Relaxed structures: amorphous SiO2/HfO2 with an oxide layer of 75% Ga and 25% Ce

Each slab has the added oxide between SiO2 below and HfO2 above. Learned potentials melted, quenched and relaxed it. DFT then relaxed only its middle, for up to 12 steps.

A slab (Ce2Ga6Hf24O109Si24), relaxed in r2SCAN:
165
Lattice="10.5 0 0 0 10.5 0 0 0 29" pbc="T T F"
O 9.397 2.346 5.306
O 0.727 4.237 5.34
O 8.346 4.826 5.313
Si 9.644 3.925 5.708
O 1.41 1.772 5.776
O 10.32 10.194 5.797
O 6.551 6.678 5.92
O 3.377 3.662 5.984
Si 10.37 1.303 6.092
Si 1.814 3.294 6.186
O 2.364 9.515 6.301
Si 7.235 5.285 6.43
O 4.699 8.564 6.525
O 6.019 4.172 6.575
O 4.219 6.012 6.845
Si 0.819 9.331 6.752
Si 5.361 7.169 6.912
Si 4.443 4.417 6.968
O 0.429 7.787 7.08
O 9.6 4.135 7.295
Si 3.451 9.07 7.429
O 9.992 1.498 7.674
O 1.483 3.366 7.784
O 7.773 5.666 7.939
O 2.749 7.837 8.267
O 0.869 9.965 8.252
Si 0.24 4.218 8.414
Si 1.226 7.245 8.429
O 5.928 7.349 8.44
O 4.053 10.207 8.432
O 4.112 3.984 8.492
O 0.948 5.666 8.525
Si 10.428 0.563 8.927
Si 7.224 6.61 9.149
O 6.349 0.563 9.434
O 9.007 10.473 9.448
O 8.501 7.458 9.675
Si 5.031 10.173 9.72
O 9.967 4.102 9.797
O 0.578 7.837 9.819
O 0.82 1.244 10.049
Si 3.613 3.902 10.039
Si 7.787 0.797 10.137
O 8.198 2.342 10.1
O 2.039 3.525 10.304
O 6.733 5.836 10.485
O 5.467 8.818 10.478
Si 9.742 7.668 10.723
O 4.432 2.725 10.834
O 4.036 0.2 10.918
Si 9.154 3.338 10.944
O 3.862 5.266 10.867
Si 1.245 2.362 11.135
O 9.347 8.949 11.63
O 7.682 0.414 11.7
Si 3.866 1.559 11.791
O 10.02 6.522 11.845
O 10.354 2.729 11.865
O 8.214 4.186 11.887
Si 7.115 5.351 11.988
O 2.313 1.758 12.182
Si 4.312 5.373 12.439
O 5.79 4.705 12.633
Ce 4.951 8.998 12.555
Si 8.588 9.947 12.639
O 4.581 6.94 12.741
O 7.739 6.487 12.986
O 4.709 1.153 13.081
O 3.283 4.67 13.437
Si 9.387 6.486 13.375
O 7.31 9.29 13.527
O 9.578 0.064 13.719
O 3.172 9.084 13.683
O 9.77 5.107 14.095
O 9.851 7.734 14.287
Ga 4.634 1.362 14.873
Ga 9.88 9.376 15.099
Si 6.906 9.674 15.108
O 6.311 0.644 15.225
O 7.684 3.097 15.35
Ga 3.329 4.608 15.26
O 5.766 8.456 15.285
Ga 8.853 4.436 15.48
O 4.545 3.078 15.553
O 1.672 5.108 15.845
Ce 2.83 8.758 15.752
Ga 6.132 6.763 15.959
O 3.841 0.136 16.072
O 4.516 5.873 16.052
O 7.736 5.928 16.059
O 8.221 9.597 16.053
O 0.897 9.803 16.107
Ga 6.256 3.058 16.376
O 9.606 4.333 17.256
Hf 1.039 5.345 17.683
O 6.105 1.738 17.752
O 6.189 4.347 17.788
O 9.728 1.454 17.876
O 2.892 4.225 17.893
O 2.67 6.784 17.871
O 6.186 6.924 17.883
O 2.756 9.384 17.886
O 6.174 9.699 17.94
O 9.851 6.708 17.961
O 9.725 9.476 18.041
O 2.619 1.445 18.066
Hf 8.079 5.596 18.125
Hf 8.047 0.083 18.186
Hf 0.91 0.162 18.175
Hf 4.386 0.252 18.178
Hf 4.41 5.499 18.246
O 0.861 3.977 19.268
Hf 9.717 2.799 19.368
Hf 2.696 2.888 19.433
Hf 6.23 2.924 19.456
O 8.056 4.008 19.463
Hf 2.666 8.046 19.481
Hf 9.804 8.048 19.475
Hf 6.18 8.246 19.467
O 4.53 4.038 19.725
O 7.956 9.247 19.694
O 1.026 9.301 19.69
O 4.413 9.305 19.672
O 4.525 1.488 19.838
O 7.915 1.453 19.812
O 7.963 6.738 19.842
O 0.892 1.505 19.91
O 1.006 6.765 19.938
O 4.455 6.756 19.871
O 2.717 2.628 21.546
O 6.217 2.63 21.547
O 9.711 2.632 21.549
O 2.716 7.88 21.558
O 6.217 7.882 21.56
O 9.709 7.883 21.561
O 2.718 0.101 21.744
O 6.219 0.102 21.747
O 9.718 0.103 21.747
O 2.719 5.354 21.75
O 6.22 5.355 21.752
O 9.719 5.356 21.754
Hf 0.968 1.217 22.03
Hf 4.47 1.216 22.03
Hf 7.968 1.22 22.032
Hf 0.968 6.469 22.044
Hf 4.47 6.468 22.043
Hf 7.968 6.472 22.047
Hf 2.719 3.879 23.133
Hf 6.22 3.879 23.135
Hf 9.719 3.88 23.136
Hf 2.718 9.135 23.139
Hf 6.218 9.134 23.141
Hf 9.717 9.136 23.142
O 0.967 2.586 23.5
O 4.468 2.585 23.502
O 7.967 2.587 23.507
O 0.966 7.84 23.514
O 4.467 7.839 23.515
O 7.965 7.84 23.522
O 0.972 5.027 23.567
O 4.469 5.026 23.565
O 7.97 5.028 23.568
O 0.969 10.282 23.561
O 4.467 10.282 23.562
O 7.968 10.283 23.564

A slab (Ce2Ga6Hf24O109Si24), relaxed in r2SCAN:
165
Lattice="10.5 0 0 0 10.5 0 0 0 29" pbc="T T F"
O 9.19 0.723 5.289
O 6.332 1.3 5.268
O 3.861 0.31 5.432
O 1.359 10.039 5.515
O 3.289 8.157 5.695
O 3.444 5.372 5.848
Si 7.74 1.018 6.043
Si 4.929 1.329 6.122
Si 2.856 9.693 6.077
Si 10.483 0.13 6.16
O 4.402 2.863 6.202
Si 3.821 6.833 6.474
O 5.456 6.79 6.491
O 1.947 3.514 6.847
Si 3.469 4.04 6.797
O 7.414 4.981 6.761
O 7.447 10.14 6.824
O 8.003 7.577 6.857
O 0.426 1.409 7.03
O 7.867 2.301 7.029
O 9.841 3.925 6.995
O 9.927 9.384 7.033
Si 6.879 6.454 7.186
Si 0.567 2.962 7.421
Si 8.284 3.799 7.457
Si 8.409 9.022 7.462
O 5.157 0.792 7.655
O 3.045 9.826 7.708
O 3.082 6.84 7.952
O 3.98 4.497 8.302
O 5.314 8.679 8.476
Si 4.472 10.071 8.481
O 6.716 6.516 8.805
O 0.556 2.949 9.04
O 8.104 3.951 9.049
Si 3.389 5.787 9.122
O 8.279 9.181 9.054
Si 5.736 7.53 9.595
O 2.033 5.234 9.817
Si 1.535 3.699 10.142
O 4.455 6.604 10.08
O 4.08 10.256 10.051
O 5.58 3.508 10.276
Si 7.175 3.858 10.385
O 2.932 2.922 10.468
Si 8.027 9.059 10.632
O 6.623 8.194 10.791
O 7.786 0.048 11.167
O 7.735 2.597 11.19
Si 4.372 2.988 11.273
O 7.459 5.196 11.266
O 9.388 8.564 11.326
O 0.54 3.834 11.404
Si 3.674 0.138 11.581
O 2.12 0.524 11.838
O 4.607 1.463 11.845
Si 8.138 1.325 12.041
O 1.142 7.335 12.065
O 9.751 1.626 12.332
O 4.261 4.011 12.495
Si 10.181 3.21 12.588
Si 10.166 7.856 12.569
O 3.813 9.383 12.708
Si 8.059 5.442 12.779
O 9.103 6.664 12.893
O 8.939 4.09 13.073
O 4.321 6.921 13.119
Ga 2.584 7.596 13.076
O 7.413 1.224 13.465
Ga 5.023 5.237 13.538
O 6.75 9.122 13.569
Ce 1.345 0.779 13.824
O 6.793 5.547 13.772
O 0.03 8.874 13.81
O 0.63 3.074 13.892
Ga 5.128 8.453 13.858
Si 7.008 10.474 14.426
O 2.999 1.957 14.783
O 2.155 7.313 14.858
O 5.555 0.332 15.087
O 4.161 4.954 15.197
O 9.627 5.588 15.345
Ga 10.352 3.917 15.376
O 0.183 0.569 15.528
O 2.506 9.998 15.455
O 8.095 10.272 15.55
O 4.788 8.074 15.679
Ga 3.156 3.499 15.762
Ce 0.742 8.807 16.043
Hf 4.017 0.702 16.136
O 9.013 2.894 16.072
O 1.478 4.076 16.289
Hf 3.45 6.604 16.285
Ga 9.105 1.007 16.416
O 7.424 7.655 16.762
Hf 8.708 6.206 16.898
O 4.321 2.602 16.983
O 10.2 7.499 17.424
O 7.27 4.832 17.482
Hf 5.842 8.402 17.611
O 5.005 6.557 17.735
O 2.252 7.421 17.655
O 4.394 9.968 17.686
O 8.001 1.41 17.823
O 3.268 4.886 17.811
O 9.974 9.992 17.862
O 0.087 2.478 18.012
Hf 5.355 4.254 18.093
Hf 8.54 3.332 18.174
O 9.936 5.073 18.317
Hf 1.347 4.115 18.43
O 7.274 9.531 18.674
O 6.466 2.918 19.043
Si 8.88 9.463 18.96
O 1.972 0.34 19.152
Hf 0.572 7.19 19.305
Hf 3.692 6.47 19.508
Hf 0.317 1.315 19.595
Hf 7.11 1.066 19.655
O 1.748 5.652 19.727
O 4.863 8.226 19.661
Hf 3.675 10.007 19.652
O 4.969 5.02 19.836
O 9.257 8.107 19.789
O 5.277 0.528 19.988
O 8.943 2.751 20.036
O 1.673 2.911 19.966
O 2.068 8.29 20.038
O 9.024 0.163 20.063
O 0.157 1.648 21.644
O 3.653 1.649 21.646
O 7.156 1.648 21.645
O 0.157 6.899 21.648
O 3.654 6.898 21.649
O 7.153 6.9 21.649
O 0.154 4.17 21.837
O 3.655 4.17 21.841
O 7.155 4.17 21.84
O 0.154 9.419 21.839
O 3.658 9.422 21.838
O 7.154 9.42 21.842
Hf 1.904 3.052 22.13
Hf 5.404 3.053 22.13
Hf 8.905 3.052 22.129
Hf 1.906 8.303 22.132
Hf 5.403 8.301 22.135
Hf 8.905 8.302 22.134
Hf 0.155 0.387 23.226
Hf 3.656 0.387 23.227
Hf 7.155 0.386 23.228
Hf 0.155 5.635 23.227
Hf 3.654 5.636 23.23
Hf 7.155 5.636 23.228
O 1.903 1.676 23.602
O 5.406 1.67 23.597
O 8.905 1.672 23.598
O 1.904 6.926 23.605
O 5.402 6.921 23.605
O 8.905 6.923 23.602
O 1.902 4.485 23.656
O 5.406 4.481 23.659
O 8.905 4.483 23.657
O 1.906 9.736 23.655
O 5.404 9.73 23.664
O 8.905 9.732 23.66

A slab (Ce2Ga6Hf24O109Si24), relaxed in r2SCAN:
165
Lattice="10.5 0 0 0 10.5 0 0 0 29" pbc="T T F"
O 3.067 4.83 5.383
O 5.625 4.54 5.503
O 4.667 7.1 5.452
O 2.52 8.545 5.579
O 5.421 1.825 5.764
O 1.335 2.779 5.793
O 0.708 10.421 5.836
Si 4.436 5.567 5.897
O 0.04 7.7 5.913
O 4.965 9.688 5.896
O 9.241 5.176 6.024
Si 4.02 8.399 6.188
O 3.071 0.876 6.285
O 7.597 3.036 6.263
Si 1.106 8.886 6.296
Si 1.522 1.25 6.399
Si 5.995 3.208 6.368
Si 2.011 4.146 6.426
Si 4.64 0.647 6.53
Si 10.241 6.297 6.691
O 1.077 5.396 6.879
Si 8.636 4.002 6.993
O 4.352 5.691 7.518
O 9.753 3.099 7.734
O 2.792 3.655 7.779
O 3.855 8.33 7.818
O 1.115 1.322 7.944
O 5.402 3.393 7.893
O 1.316 8.785 7.923
O 5.012 0.699 8.114
O 7.817 4.798 8.149
O 9.558 6.74 8.111
Si 4.153 4.334 8.377
Si 10.461 2.067 8.752
Si 2.661 8.774 8.84
Si 8.626 5.834 9.079
O 3.03 10.198 9.514
Si 4.389 0.589 9.585
O 9.434 1.066 9.573
O 7.547 6.858 9.691
O 4.323 4.636 9.935
O 0.543 2.982 9.976
O 2.618 7.641 9.971
O 9.438 5.096 10.223
O 1.605 5.222 10.331
O 4.297 1.974 10.385
O 5.532 10.355 10.512
Si 0.293 4.367 10.762
Si 2.281 6.499 11.032
O 5.489 7.874 10.989
Si 8.785 1.001 11.101
Si 6.786 6.946 11.084
O 7.437 1.897 11.156
Si 4.7 4.962 11.467
O 6.242 5.497 11.545
Ga 5.681 2.053 11.589
O 8.641 9.951 11.638
Si 5.311 9.297 11.701
O 3.569 6.025 11.928
O 1.152 7.075 11.995
O 9.839 1.631 12.178
O 7.803 7.443 12.23
O 10.475 4.435 12.348
O 3.86 9.453 12.343
O 1.707 0.417 12.39
O 4.834 3.68 12.449
O 6.431 9.523 12.827
Si 8.306 8.917 12.883
Si 0.524 1.224 13.183
O 9.793 8.173 13.242
Si 2.681 10.003 13.284
O 5.599 1.563 13.383
Si 0.787 7.652 13.432
Ce 9.044 5.513 13.595
O 1.213 2.553 13.801
O 1.921 8.686 13.859
Ga 5.141 3.145 14.333
O 0.105 0.276 14.421
O 8.11 9.438 14.447
O 0.704 6.455 14.547
O 3.224 0.2 14.637
Hf 6.426 0.212 14.624
O 7.659 6.367 14.704
O 8.087 1.266 15.107
O 6.601 3.972 15.154
O 9.473 4.029 15.2
O 3.642 3.235 15.383
Ce 1.167 3.499 15.608
O 5.324 9.243 15.599
Ga 3.426 9.457 15.954
Hf 9.475 10.282 15.964
O 5.726 1.542 16.064
Ga 6.586 5.787 16.081
Hf 8.07 2.874 16.253
O 9.791 8.075 16.28
Ga 1.016 7.145 16.37
O 2.534 8.071 16.574
O 9.898 1.814 16.743
O 4.901 5.826 16.686
O 1.208 5.273 16.977
Hf 4.099 2.186 17.058
O 7.012 7.526 17.124
O 2.055 2.188 17.212
O 8.024 5.205 17.335
O 7.829 10.116 17.337
Hf 5.993 9.17 17.476
O 3.977 10.479 17.499
O 0.398 10.117 17.612
Hf 8.834 7.172 17.816
O 7.518 2.751 18.192
O 4.431 3.636 18.294
O 0.413 7.198 18.343
Hf 0.566 1.569 18.447
Hf 4.388 5.643 18.542
O 4.756 7.984 18.592
O 10.471 3.421 18.834
Hf 0.747 5.224 19.005
Hf 7.708 4.392 19.193
O 8.914 8.542 19.275
Hf 0.485 9.074 19.316
Hf 3.711 9.541 19.331
Ga 7.93 10.188 19.301
O 6.037 10.357 19.345
O 2.13 0.551 19.598
O 6.112 5.584 19.558
O 2.572 5.662 19.585
O 9.259 5.754 19.579
O 9.525 0.613 19.672
O 2.27 8.372 19.707
O 0.665 4.576 21.307
O 4.162 4.574 21.309
O 7.662 4.575 21.307
O 0.664 9.826 21.305
O 4.162 9.825 21.307
O 7.664 9.825 21.304
O 0.665 1.853 21.5
O 4.164 1.852 21.501
O 7.663 1.852 21.5
O 0.664 7.103 21.501
O 4.164 7.101 21.504
O 7.665 7.102 21.5
Hf 2.413 0.739 21.791
Hf 5.913 0.739 21.789
Hf 9.414 0.74 21.789
Hf 2.413 5.988 21.793
Hf 5.913 5.988 21.792
Hf 9.414 5.989 21.791
Hf 0.665 3.324 22.89
Hf 4.164 3.324 22.891
Hf 7.664 3.324 22.89
Hf 0.664 8.576 22.89
Hf 4.165 8.575 22.891
Hf 7.664 8.575 22.888
O 2.415 2.177 23.315
O 5.914 2.179 23.315
O 9.413 2.177 23.314
O 2.411 4.619 23.267
O 5.913 4.62 23.266
O 9.414 4.618 23.263
O 2.414 7.428 23.316
O 5.915 7.43 23.314
O 9.414 7.428 23.315
O 2.412 9.87 23.264
O 5.915 9.87 23.263
O 9.412 9.869 23.261

A slab (Ce2Ga6Hf24O109Si24), relaxed in r2SCAN:
165
Lattice="10.5 0 0 0 10.5 0 0 0 29" pbc="T T F"
O 4.816 9.271 5.293
O 5.303 1.534 5.419
O 2.946 6.941 5.516
O 7.318 10.379 5.504
O 1.127 8.597 5.607
O 5.71 4.229 5.72
Si 5.718 0.02 5.867
O 1.994 0.681 5.937
O 5.503 6.865 6.001
Si 4.252 7.87 6.009
O 0.053 6.23 6.083
O 7.854 5.862 6.219
Si 1.434 7.113 6.202
O 9.991 10.393 6.21
Si 5.011 2.874 6.301
O 3.381 3.003 6.267
O 0.699 2.908 6.377
Si 1.025 9.971 6.436
Si 8.499 0.38 6.516
O 8.59 2.023 6.494
Si 6.28 5.552 6.508
Si 2.096 2.129 6.693
Si 9.253 5.872 7.051
Si 9.8 2.844 7.224
O 5.594 0.103 7.49
O 3.852 8.416 7.476
O 9.397 4.352 7.59
O 5.571 2.79 7.846
O 1.685 7.072 7.822
O 1.512 9.627 7.966
O 8.112 10.235 7.959
O 6.005 5.307 8.109
O 2.183 1.842 8.297
O 9.069 6.907 8.315
Si 2.499 8.381 8.357
O 10.091 1.973 8.56
Si 6.66 10.375 8.672
Si 5.738 3.947 8.985
Si 0.98 1.761 9.36
O 6.818 1.082 9.734
O 6.354 9.136 9.663
O 7.011 3.651 9.929
O 2.771 8.272 9.922
O 4.459 3.998 10.011
Si 9.369 6.825 9.954
O 1.065 0.386 10.169
O 1.08 2.958 10.438
O 9.442 5.282 10.395
O 0.282 7.536 10.375
O 8.217 7.675 10.737
Si 6.911 2.276 10.778
Si 1.699 7.847 11.09
Si 6.881 8.516 11.075
O 5.516 2.243 11.646
Si 4.468 3.498 11.586
Si 0.768 0.001 11.713
O 8.234 2.258 11.719
O 5.706 7.606 11.689
Ga 9.279 4.304 11.877
O 2.355 6.656 11.949
O 9.722 10.182 11.855
Si 1.409 2.865 12.019
O 1.597 9.159 12.068
O 2.984 3.231 12.177
O 7.102 9.641 12.339
O 5.074 4.634 12.547
Ga 8.397 0.561 12.588
O 1.259 1.324 12.558
O 0.302 3.788 12.752
O 8.023 5.137 12.832
Ce 4.305 6.548 12.864
O 4.139 8.401 14.059
O 8.224 1.008 14.314
Si 7.48 5.443 14.293
O 6.459 6.737 14.358
O 0.315 10.304 14.519
O 3.165 0.756 14.596
Ce 6.296 9.063 14.64
O 6.955 4.032 14.965
Si 1.68 0.463 15.114
O 8.783 5.882 15.219
O 3.319 6.053 15.23
O 5.92 0.871 15.437
O 0.916 7.448 15.507
Hf 7.453 2.252 15.581
O 1.236 1.835 15.85
Hf 3.049 8.009 15.758
Ga 4.236 1.269 15.983
O 8.298 8.98 16.034
Hf 10.339 9.141 16.053
Ga 3.046 4.567 16.214
O 1.901 9.724 16.238
O 1.137 4.301 16.33
Hf 10.318 5.949 16.285
O 4.862 8.938 16.26
O 4.194 3.112 16.378
O 9.303 2.835 16.517
Si 0.411 2.832 16.782
O 6.782 2.546 17.605
O 3.772 0.497 17.669
O 10.029 7.527 17.683
O 3.186 7.763 17.843
O 9.891 10.291 17.775
O 3.588 4.971 17.945
Ga 5.149 3.821 17.97
O 9.664 5.003 17.976
O 6.537 7.847 17.961
O 6.619 4.999 18.075
O 6.599 10.371 18.118
Hf 8.179 9.062 18.206
O 0.757 2.427 18.329
Ga 8.172 3.923 18.33
Hf 4.886 9.093 18.274
O 4.846 2.544 19.343
Hf 10.14 1.058 19.374
Hf 3.27 1.236 19.429
Hf 6.702 1.388 19.389
O 8.522 2.437 19.413
Hf 3.3 6.381 19.394
Hf 9.917 6.392 19.458
Hf 6.557 6.508 19.505
O 8.376 7.727 19.709
O 1.363 5.819 19.825
O 4.839 7.75 19.792
O 1.456 0.285 19.925
O 8.377 10.468 19.912
O 8.306 5.201 20.006
O 4.912 5.265 20.029
O 4.755 10.493 19.955
O 3.126 1.237 21.592
O 6.622 1.233 21.594
O 10.127 1.232 21.599
O 3.128 6.487 21.6
O 6.624 6.483 21.603
O 10.123 6.483 21.603
O 3.121 3.96 21.795
O 6.622 3.959 21.794
O 10.127 3.956 21.794
O 3.122 9.211 21.798
O 6.625 9.206 21.793
O 10.124 9.207 21.79
Hf 1.374 5.071 22.087
Hf 4.873 5.073 22.088
Hf 8.376 5.073 22.085
Hf 1.373 10.323 22.079
Hf 4.875 10.321 22.081
Hf 8.373 10.322 22.08
Hf 3.123 2.484 23.18
Hf 6.622 2.486 23.178
Hf 10.124 2.486 23.181
Hf 3.123 7.737 23.184
Hf 6.625 7.735 23.185
Hf 10.124 7.739 23.182
O 8.367 1.194 23.55
O 1.381 1.191 23.553
O 4.875 1.191 23.552
O 1.372 3.631 23.613
O 4.87 3.631 23.608
O 8.375 3.633 23.605
O 1.38 6.443 23.556
O 4.874 6.44 23.562
O 8.376 6.443 23.558
O 1.369 8.884 23.607
O 4.875 8.88 23.606
O 8.375 8.884 23.606

A slab (Ce2Ga6Hf24O109Si24), relaxed in r2SCAN:
165
Lattice="10.5 0 0 0 10.5 0 0 0 29" pbc="T T F"
O 3.835 1.949 5.347
O 5.42 7.312 5.346
O 4.566 9.791 5.429
O 7.179 9.641 5.507
O 4.214 4.76 5.594
O 2.009 0.063 5.78
O 0.617 8.298 5.837
O 9.753 10.49 5.839
O 2.869 7.014 5.885
Si 5.799 8.831 5.912
Si 3.579 0.453 5.99
O 0.619 5.64 5.973
Si 4.319 6.324 6.089
O 7.817 1.751 6.196
Si 3.627 3.347 6.193
Si 8.202 0.136 6.319
Si 0.658 9.84 6.335
O 2.006 3.444 6.37
Si 1.352 7.005 6.433
O 9.778 3.491 6.481
Si 0.667 4.243 6.803
Si 8.435 2.931 7.181
O 5.976 8.555 7.505
O 3.978 0.544 7.568
O 4.425 3.103 7.588
O 7.401 4.099 7.704
O 4.625 6.351 7.692
O 0.725 9.852 7.944
O 8.092 10.269 7.913
O 1.272 7.04 8.066
Si 4.677 1.736 8.427
O 0.771 4.534 8.401
O 8.822 2.155 8.548
Si 5.634 7.336 8.518
O 9.283 5.947 8.716
O 6.238 1.427 8.751
Si 7.861 5.155 8.903
Si 7.788 0.97 8.962
Si 0.388 5.981 8.998
O 6.863 6.361 8.967
Si 1.056 10.198 9.471
O 0.925 1.327 9.725
O 3.891 2.043 9.807
O 4.896 7.662 9.898
O 2.515 9.629 9.972
O 7.679 4.478 10.361
O 10.356 9.547 10.358
O 8.12 0.518 10.466
O 0.688 6.05 10.598
Si 0.756 2.055 11.174
O 0.218 3.563 11.288
Si 9.332 10.363 11.319
Si 3.795 1.889 11.414
Si 5.048 7.043 11.418
Si 3.278 9.579 11.426
O 6.638 6.712 11.582
O 4.241 0.339 11.651
Si 0.128 5.108 11.85
Si 7.521 5.303 11.785
O 2.201 1.938 11.902
O 10.24 1.066 12.039
O 4.156 8.32 12.038
O 4.2 5.859 12.117
O 9.101 5.536 12.169
O 4.587 2.934 12.269
O 8.758 9.384 12.413
O 2.071 9.497 12.498
O 6.718 4.48 12.874
O 1.049 5.333 13.183
O 6.318 9.567 13.508
Hf 4.838 4.425 13.588
Ce 2.47 7.473 13.711
Si 7.834 9.084 13.714
O 7.893 7.438 13.899
Ce 1.448 0.321 14.247
O 2.91 3.193 14.621
O 5.533 6.14 14.632
O 3.648 0.677 14.691
O 1.25 8.725 14.736
Ga 5.044 9.909 14.754
Ga 1.721 4.537 14.87
O 3.162 5.755 14.879
Si 7.013 6.619 14.981
O 8.591 9.734 14.985
O 4.044 8.373 15.089
O 5.57 3.385 15.24
O 7.877 5.295 15.464
Ga 4.131 2.22 15.715
O 0.795 0.953 15.973
O 0.415 4.536 16.129
O 5.778 0.202 16.181
O 6.73 7.671 16.194
Ga 9.485 5.68 16.476
Hf 4.297 6.945 16.521
Ga 8.247 8.745 16.462
Ga 6.699 4.112 16.592
O 9.633 7.512 16.74
O 2.427 6.957 17.06
O 5.586 5.425 17.332
O 4.553 2.221 17.508
O 7.189 2.625 17.642
O 2.092 2.589 17.746
O 2.362 9.598 17.771
Hf 6.184 0.835 17.926
O 8.585 4.851 17.856
O 7.558 9.668 17.88
Hf 1.069 0.754 17.98
Hf 0.94 7.874 18.139
O 10.234 9.794 18.308
O 10.048 2.157 18.384
Hf 0.674 3.942 18.407
O 0.343 5.922 18.429
O 4.617 7.662 18.568
O 4.769 0.442 19.273
Hf 3.495 2.584 19.282
Hf 8.385 2.815 19.311
Hf 5.568 5.857 19.341
Hf 3.514 9.333 19.367
O 4.493 4.294 19.54
Hf 8.631 9.341 19.508
Hf 9.066 5.963 19.633
O 9.864 7.798 19.652
O 2.2 0.79 19.768
O 7.675 0.873 19.761
O 2.002 3.958 19.832
O 7.364 7.515 19.798
O 2.073 7.962 19.823
O 7.2 4.557 19.853
O 9.775 4.118 19.991
O 0.453 2.5 21.467
O 5.699 2.516 21.466
O 0.457 6.003 21.468
O 5.702 6.006 21.466
O 0.45 9.509 21.461
O 5.7 9.503 21.459
O 2.977 2.51 21.665
O 8.227 2.51 21.66
O 2.98 6.007 21.661
O 8.232 6.004 21.655
O 2.977 9.508 21.654
O 8.224 9.505 21.665
Hf 1.862 0.757 21.947
Hf 7.114 0.758 21.947
Hf 1.864 7.758 21.945
Hf 7.113 7.753 21.947
Hf 1.864 4.258 21.953
Hf 7.111 4.258 21.95
Hf 9.698 2.505 23.049
Hf 9.697 6.004 23.048
Hf 4.448 9.507 23.042
Hf 9.7 9.505 23.046
Hf 4.448 2.509 23.051
Hf 4.449 6.008 23.051
O 0.491 0.753 23.421
O 5.74 0.759 23.414
O 0.491 4.253 23.423
O 5.742 4.261 23.425
O 0.491 7.76 23.415
O 5.742 7.758 23.418
O 3.301 0.756 23.473
O 8.551 0.758 23.474
O 3.3 4.261 23.482
O 8.55 4.258 23.477
O 3.301 7.761 23.472
O 8.551 7.751 23.474
